Relaxed surfaces of LaGeSi (I41md)

Miller indices refer to the conventional cell with roughly a = 4.3 Å, c = 14.6 Å. A slab's termination, or an adsorbate's site, needn't be the most stable one. Unless it was free, the lattice is the bulk crystal's, which may come from another functional.

A (112) slab (6 Ge, 6 La and 6 Si atoms), relaxed in RPBE with the first 10 atoms held:
18
Lattice="6.184 0 0 0 8.036 0 0 0 22.3027" pbc="T T F"
Ge 4.591 1.729 6.48
Ge 0.047 5.747 6.48
La 1.516 2.854 7.173
La 3.122 6.872 7.173
Si 4.577 4.015 7.388
Si 0.061 8.033 7.388
Ge 1.546 0.499 9.424
Ge 3.092 4.517 9.424
La 4.638 1.638 9.899
La 0 5.656 9.899
Si 1.477 2.799 10.368
Si 3.161 6.817 10.368
Ge 0.078 3.268 12.509
Ge 4.56 7.286 12.509
La 1.541 0.413 12.628
La 3.097 4.431 12.628
Si 4.509 1.596 13.204
Si 0.129 5.614 13.204

A (112) slab (6 Ge, 6 La and 6 Si atoms), relaxed in RPBE with the first 10 atoms held:
18
Lattice="6.184 0 0 0 8.036 0 0 0 22.3027" pbc="T T F"
Si 4.523 1.596 6.591
Si 0.115 5.614 6.591
La 1.538 0.415 7.167
La 3.1 4.433 7.167
Ge 0.088 3.271 7.301
Ge 4.55 7.289 7.301
Si 1.546 2.79 9.424
Si 3.092 6.808 9.424
La 4.638 1.638 9.904
La 0 5.656 9.904
Ge 1.496 0.495 10.366
Ge 3.142 4.513 10.366
Si 4.587 4.016 12.416
Si 0.051 8.034 12.416
La 1.516 2.855 12.621
La 3.122 6.873 12.621
Ge 4.587 1.73 13.324
Ge 0.051 5.748 13.324

A (112) slab with H added as an adsorbate (6 Ge, 1 H, 6 La and 6 Si atoms), relaxed in RPBE with the first 10 atoms held:
19
Lattice="6.184 0 0 0 8.036 0 0 0 22.3027" pbc="T T F"
Ge 4.591 1.729 6.48
Ge 0.047 5.747 6.48
La 1.516 2.854 7.173
La 3.122 6.872 7.173
Si 4.577 4.015 7.388
Si 0.061 8.033 7.388
Ge 1.546 0.499 9.424
Ge 3.092 4.517 9.424
La 4.638 1.638 9.899
La 0 5.656 9.899
Si 1.504 2.809 10.341
Si 3.154 6.813 10.378
Ge 0.14 3.236 12.395
Ge 4.607 7.376 12.429
La 1.575 0.435 12.622
La 3.161 4.457 12.611
Si 4.578 1.643 13.217
Si 0.17 5.624 13.226
H 5.372 5.166 14.316

A (112) slab with H added as an adsorbate (6 Ge, 1 H, 6 La and 6 Si atoms), relaxed in RPBE with the first 10 atoms held:
19
Lattice="6.184 0 0 0 8.036 0 0 0 22.3027" pbc="T T F"
Si 4.523 1.596 6.591
Si 0.115 5.614 6.591
La 1.538 0.415 7.167
La 3.1 4.433 7.167
Ge 0.088 3.271 7.301
Ge 4.55 7.289 7.301
Si 1.546 2.79 9.424
Si 3.092 6.808 9.424
La 4.638 1.638 9.904
La 0 5.656 9.904
Ge 1.484 0.478 10.334
Ge 3.125 4.506 10.36
Si 6.025 7.929 12.266
Si 4.524 3.984 12.434
La 1.48 2.781 12.607
La 3.055 6.844 12.627
H 1.1 0.308 13.219
Ge 6.168 5.635 13.333
Ge 4.522 1.708 13.365
